Relaxed structures: Fm-3m Ca(100) on P-3m1 CaZn2As2(10-11)

8 cells of Ca(100) on 4 of CaZn2As2(10-11), with [01-1] along [2-1-1-3]; the film is strained by +3.3% and +1.6% in the plane and −4.0% along its normal. The learned potential PET-MAD placed the film on the substrate, for up to three pairs of terminations. DFT then relaxed up to 6 Å on each side of the interface, with the rest of the substrate held and the rest of the film rigid, and the same atoms of each slab alone.

The interface (As56Ca68Zn56), relaxed in r2SCAN+rVV10:
180
Lattice="2.0668 7.8292 0 -14.4675 7.8292 0 0 0 46.08" pbc="T T F"
Zn -4.137 2.436 6.662
Zn -0.004 2.436 6.662
Zn -10.338 10.265 6.662
Zn -6.204 10.265 6.662
As -6.205 3.704 6.781
As -2.072 3.704 6.781
As -12.405 11.534 6.781
As -8.272 11.534 6.781
Ca -8.276 5.819 7.103
Ca -4.142 5.819 7.103
Ca -0.009 5.819 7.103
Ca -10.343 13.649 7.103
As -0.009 0.099 7.227
As -10.343 7.928 7.227
As -6.209 7.928 7.227
As -2.076 7.928 7.227
Zn -2.074 1.232 8.131
Zn -12.408 9.061 8.131
Zn -8.274 9.061 8.131
Zn -4.14 9.061 8.131
Zn -6.2 4.061 9.282
Zn -2.066 4.061 9.282
Zn -12.4 11.891 9.282
Zn -8.267 11.891 9.282
As -8.27 5.314 10.012
As -4.136 5.314 10.012
As -0.003 5.314 10.012
As -10.336 13.143 10.012
Ca -10.338 7.471 10.251
Ca -6.204 7.471 10.251
Ca -2.071 7.472 10.251
Ca -12.405 15.301 10.251
As -2.07 1.788 10.534
As -12.404 9.617 10.534
As -8.27 9.617 10.534
As -4.136 9.617 10.534
Zn -4.134 3.026 11.198
Zn 0 3.026 11.198
Zn -10.334 10.855 11.198
Zn -6.2 10.855 11.198
Zn -8.267 5.731 12.491
Zn -4.134 5.731 12.491
Zn 0 5.731 12.491
Zn -10.334 13.56 12.491
As -10.334 6.963 13.199
As -6.2 6.963 13.199
As -2.067 6.963 13.199
As -12.401 14.792 13.199
Ca -2.067 1.282 13.436
Ca -12.401 9.111 13.436
Ca -8.267 9.111 13.436
Ca -4.134 9.111 13.436
As -4.134 3.43 13.674
As 0 3.43 13.674
As -10.334 11.259 13.674
As -6.2 11.259 13.674
Zn -6.2 4.662 14.382
Zn -2.067 4.662 14.382
Zn -12.401 12.492 14.382
Zn -8.267 12.492 14.382
Zn -10.334 7.367 15.674
Zn -6.2 7.367 15.674
Zn -2.067 7.367 15.674
Zn -12.401 15.197 15.674
As -12.401 8.6 16.383
As -8.267 8.6 16.383
As -4.134 8.6 16.383
As 0 8.6 16.383
Ca -4.134 2.919 16.62
Ca 0 2.919 16.62
Ca -10.334 10.748 16.62
Ca -6.2 10.748 16.62
As -6.2 5.067 16.857
As -2.067 5.067 16.857
As -12.401 12.896 16.857
As -8.267 12.896 16.857
Zn -8.267 6.299 17.565
Zn -4.134 6.299 17.565
Zn 0 6.299 17.565
Zn -10.334 14.129 17.565
Zn -2.067 1.175 18.858
Zn -12.401 9.004 18.858
Zn -8.267 9.004 18.858
Zn -4.134 9.004 18.858
As -4.134 2.407 19.566
As 0 2.407 19.566
As -10.334 10.237 19.566
As -6.2 10.236 19.566
Ca -6.2 4.556 19.804
Ca -2.067 4.556 19.804
Ca -12.401 12.385 19.804
Ca -8.267 12.385 19.804
As -8.267 6.704 20.041
As -4.134 6.704 20.041
As 0 6.704 20.041
As -10.334 14.533 20.041
Zn 0 0.107 20.749
Zn -10.334 7.936 20.749
Zn -6.2 7.936 20.749
Zn -2.067 7.936 20.749
Zn -4.134 2.812 22.042
Zn 0 2.812 22.042
Zn -10.334 10.641 22.042
Zn -6.2 10.641 22.042
As -6.202 4.013 22.807
As -2.068 4.009 22.805
As -12.4 11.851 22.797
As -8.269 11.853 22.804
Ca -8.264 6.144 23.056
Ca -4.136 6.138 23.05
Ca 0.006 6.15 23.061
Ca -10.336 13.986 23.069
As 0.004 0.519 23.178
As -10.325 8.343 23.157
As -6.192 8.333 23.158
As -2.065 8.338 23.159
Zn -2.075 1.711 24.026
Zn -4.136 9.548 23.995
Zn -12.384 9.558 24.009
Zn -8.252 9.559 23.98
Zn -6.209 4.349 25.295
Zn -2.075 4.311 25.276
Zn -12.396 12.196 25.271
Zn -8.256 12.22 25.293
Ca -2.109 7.749 25.891
Ca -10.298 7.792 25.899
Ca -6.21 7.753 25.904
Ca -0.006 0.015 25.957
As -8.252 5.647 26.208
As -4.144 5.611 26.209
As -0.014 5.625 26.2
As -10.325 13.514 26.197
As -12.391 9.924 26.507
As -8.225 9.923 26.474
As -4.132 9.869 26.5
As -2.093 2.014 26.555
Zn -6.172 9.914 28.121
Zn -10.279 10.068 28.079
Ca -2.085 4.383 28.185
Zn -2.082 9.728 28.214
Ca -12.294 12.367 28.195
Ca -6.14 4.402 28.275
Ca -8.146 12.375 28.279
Zn -0.135 1.98 28.673
Ca -0.133 7.476 28.712
Ca -12.341 7.919 28.694
Ca -4.233 7.685 28.828
Ca -8.308 7.948 28.849
Ca -6.106 10.078 31.242
Ca -10.168 10.657 31.17
Ca -2.024 9.332 31.298
Ca 0.442 3.957 31.353
Ca -0.141 0.196 31.501
Ca -3.188 5.248 31.587
Ca -6.945 6.035 31.645
Ca -10.772 6.754 31.648
Ca -1.734 2.61 34.176
Ca -5.609 3.589 34.176
Ca -0.701 6.525 34.176
Ca -4.576 7.503 34.176
Ca -8.451 8.482 34.176
Ca -12.326 9.461 34.176
Ca -7.418 12.397 34.176
Ca -11.293 13.375 34.176
Ca 0.72 4.074 36.837
Ca -3.156 5.053 36.837
Ca -7.031 6.031 36.837
Ca -10.906 7.01 36.837
Ca 1.753 7.989 36.837
Ca -2.122 8.967 36.837
Ca -5.997 9.946 36.837
Ca -9.873 10.925 36.837
Ca -1.732 2.604 39.447
Ca -5.607 3.583 39.447
Ca -0.698 6.519 39.447
Ca -4.574 7.497 39.447
Ca -8.449 8.476 39.447
Ca -12.324 9.454 39.447
Ca -7.415 12.39 39.447
Ca -11.291 13.369 39.447

The strained slab of Fm-3m Ca(100) alone (Ca40), relaxed in r2SCAN+rVV10:
40
Lattice="2.0668 7.8292 0 -14.4675 7.8292 0 0 0 24" pbc="T T F"
Ca -1.733 2.616 6.746
Ca -5.612 3.562 6.744
Ca -0.711 6.535 6.74
Ca -4.595 7.481 6.744
Ca -8.466 8.45 6.746
Ca -12.336 9.43 6.745
Ca -7.426 12.363 6.74
Ca -11.307 13.345 6.739
Ca 0.709 4.067 9.337
Ca -3.166 5.044 9.335
Ca -7.047 6.012 9.338
Ca -10.922 6.988 9.337
Ca 1.741 7.98 9.338
Ca -2.135 8.961 9.338
Ca -6.012 9.927 9.336
Ca -9.887 10.906 9.334
Ca -1.747 2.597 11.991
Ca -5.622 3.575 11.991
Ca -0.714 6.511 11.991
Ca -4.589 7.49 11.991
Ca -8.464 8.469 11.991
Ca -12.339 9.447 11.991
Ca -7.431 12.383 11.991
Ca -11.306 13.362 11.991
Ca 0.707 4.061 14.651
Ca -3.168 5.039 14.651
Ca -7.044 6.018 14.651
Ca -10.919 6.997 14.651
Ca 1.74 7.975 14.651
Ca -2.135 8.954 14.651
Ca -6.01 9.932 14.651
Ca -9.886 10.911 14.651
Ca -1.745 2.591 17.261
Ca -5.62 3.569 17.261
Ca -0.711 6.505 17.261
Ca -4.586 7.484 17.261
Ca -8.462 8.463 17.261
Ca -12.337 9.441 17.261
Ca -7.428 12.377 17.261
Ca -11.304 13.356 17.261
